Relaxed surfaces of AuAgNb4F24Br4 (P-1)

Miller indices refer to the conventional cell with roughly a = 5.4 Å, b = 12.3 Å, c = 9.3 Å, alpha = 97.6°, beta = 71.9°, gamma = 87.4°. A slab's termination, or an adsorbate's site, needn't be the most stable one. Unless it was free, the lattice is the bulk crystal's, which may come from another functional.

A (102) slab (3 Ag, 3 Au, 12 Br, 72 F and 12 Nb atoms), relaxed in r2SCAN+rVV10 with the first 34 atoms held:
102
Lattice="12.3016 0 0 1.5257 11.5284 0 0 0 26.1829" pbc="T T F"
F 4.755 3.013 11.339
F 10.962 2.79 11.368
F 7.768 7.355 11.476
F 1.399 7.418 11.685
F 11.759 5.464 12.187
F 5.709 5.396 12.307
F 1.041 3.101 12.35
F 8.733 9.644 12.431
F 3.856 7.736 12.502
F 2.246 9.782 12.453
F 7.144 2.98 12.583
F 10.181 7.536 12.595
Nb 11.621 3.762 12.822
Br 8.654 1.028 12.855
Nb 5.388 3.699 12.977
Au 0 0 13.091
Ag 6.151 0 13.091
Br 2.375 0.884 13.076
Br 11.453 10.644 13.107
Nb 8.44 7.829 13.206
Br 5.174 10.5 13.328
Nb 2.206 7.766 13.361
F 3.646 3.992 13.587
F 6.684 8.548 13.6
F 11.581 1.746 13.73
F 9.971 3.792 13.681
F 5.094 1.884 13.752
F 12.786 8.427 13.832
F 8.119 6.133 13.876
F 2.068 6.064 13.996
F 12.429 4.111 14.498
F 6.06 4.174 14.707
F 9.072 8.516 14.844
F 2.866 8.738 14.815
F 1.798 3.65 7.547
F 7.699 3.833 7.588
F 12.258 10.837 7.621
F 7.291 9.918 7.774
F 6.265 1.112 8.003
F 2.52 10.642 8.035
F 12.115 1.698 8.28
F 2.331 6.038 8.349
F 8.87 5.996 8.57
F 10.186 3.696 8.66
F 4.132 4.02 8.651
F 3.873 0.104 8.805
Nb 11.879 0.005 8.916
Au 1.656 7.733 9.084
Br 4.002 8.625 9.105
Nb 7.205 11.287 9.115
Nb 8.482 4.153 9.249
Br 11.601 6.847 9.153
Ag 7.756 7.878 9.158
Nb 2.383 3.983 9.277
Br 10.349 8.802 9.32
Br 5.324 6.731 9.455
F 9.052 10.745 9.517
F 12.897 4.525 9.683
F 13.252 9.466 9.735
F 6.754 4.956 9.783
F 8.05 2.483 9.944
F 2.318 2.295 9.984
F 10.44 0.179 10.094
F 6.65 9.749 10.211
F 0.718 0.13 10.419
F 2.877 5.093 10.717
F 5.743 0.687 10.76
F 9.16 4.816 10.897
F 4.667 6.712 15.286
F 8.084 10.842 15.423
F 10.95 6.436 15.465
F 13.109 11.398 15.763
F 7.177 1.78 15.972
F 3.387 11.349 16.089
F 5.777 9.046 16.239
F 11.509 9.234 16.199
F 0.575 2.062 16.448
F 7.074 6.572 16.4
F 0.93 7.003 16.5
F 4.775 0.783 16.666
Br 8.504 4.797 16.728
Br 3.478 2.727 16.863
Nb 5.345 7.375 16.934
Nb 11.444 7.546 16.906
Ag 6.071 3.65 17.024
Br 2.227 4.682 17.029
Nb 6.622 0.241 17.068
Br 9.826 2.903 17.077
Au 12.171 3.796 17.099
Nb 1.949 11.523 17.267
F 9.955 11.425 17.378
F 9.696 7.508 17.532
F 3.641 7.833 17.523
F 4.957 5.532 17.613
F 11.496 5.49 17.834
F 1.712 9.83 17.903
F 11.307 0.887 18.148
F 7.562 10.416 18.18
F 6.537 1.611 18.409
F 1.569 0.692 18.562
F 6.129 7.696 18.595
F 12.029 7.879 18.636

A (101) slab (3 Ag, 3 Au, 12 Br, 72 F and 12 Nb atoms), relaxed in r2SCAN+rVV10:
102
Lattice="9.0018 0 0 -2.2675 12.0909 0 0 0 31.688" pbc="T T F"
F 4.221 1.018 7.37
F 3.088 6.771 7.564
F 3.365 9.353 8.337
F 4.038 3.34 8.578
F 6.434 1.835 8.916
F 5.338 7.477 8.944
Nb 4.617 1.648 9.068
Nb 3.502 7.682 9.138
F 2.394 1.284 9.201
F 1.52 7.802 9.45
F 2.284 11.914 9.648
F 3.281 5.955 10.07
Br 0.274 10.287 10.163
F 5.302 10.666 10.304
Br 1.801 4.182 10.545
Au 1.351 0.385 10.612
F 6.101 4.3 10.563
Ag 0.336 6.494 10.821
Br -1.259 8.679 10.84
F 4.273 2.06 10.877
F 3.661 8.479 10.859
Br 0.208 2.571 11.092
F 7.123 0.853 11.418
F 6.242 6.803 11.532
Nb 4.824 11.148 12.045
F -1.981 11.575 12.018
F -0.872 5.117 12.08
F 3.013 10.956 12.129
Nb 6.131 5.03 12.294
F 4.3 4.964 12.535
F 1.904 6.803 12.57
F 2.929 0.27 12.723
F 5.484 9.578 12.793
F 6.545 3.382 13.073
F 2.622 2.761 13.479
F 5.094 11.934 13.745
F 1.8 9.192 13.754
F 6.417 5.878 13.989
F 5.08 1.418 14.079
Nb 3.282 1.234 14.311
F 3.907 7.425 14.262
F 0.07 7.389 14.404
Nb 2.057 7.447 14.368
F 1.096 0.903 14.462
F 1.88 5.599 14.941
F 0.964 11.619 15.154
Br 0.342 3.766 15.547
F 4.733 4.085 15.521
Br -1.044 9.91 15.518
F 3.756 10.142 15.679
Au 0 0 15.844
Ag -1.134 6.045 15.844
F 2.978 1.949 16.009
Br 6.392 8.325 16.141
Br 7.778 2.181 16.17
F 2.002 8.005 16.167
F 5.771 0.471 16.534
F 4.854 6.491 16.747
F 5.638 11.187 17.226
Nb 4.678 4.644 17.32
F 6.664 4.702 17.284
F 2.828 4.666 17.426
Nb 3.452 10.857 17.377
F 1.654 10.672 17.609
F 0.318 6.212 17.699
F 1.64 0.157 17.943
F 4.934 2.899 17.934
F 4.113 9.33 18.209
F 0.189 8.709 18.615
F 1.25 2.513 18.895
F 3.805 11.82 18.965
F 4.831 5.288 19.118
F 2.434 7.127 19.153
Nb 0.603 7.061 19.394
Nb 1.911 0.943 19.643
F 3.722 1.135 19.559
F 7.606 6.974 19.608
F 8.715 0.516 19.67
F 0.493 5.288 20.156
F -0.388 11.238 20.27
Br 6.527 9.52 20.595
Br 7.994 3.412 20.848
F 3.073 3.612 20.829
F 2.461 10.03 20.811
Ag 6.398 5.597 20.867
F 0.634 7.791 21.125
Br 4.933 7.909 21.143
Au 5.383 11.706 21.076
F 1.433 1.425 21.384
Br 6.461 1.803 21.525
F 3.453 6.136 21.618
F 4.451 0.177 22.04
F 5.214 4.288 22.238
F 4.34 10.807 22.487
Nb 3.232 4.409 22.55
Nb 2.117 10.443 22.62
F 1.396 4.613 22.744
F 0.301 10.256 22.772
F 2.696 8.751 23.11
F 3.37 2.738 23.351
F 3.647 5.32 24.124
F 2.513 11.073 24.318
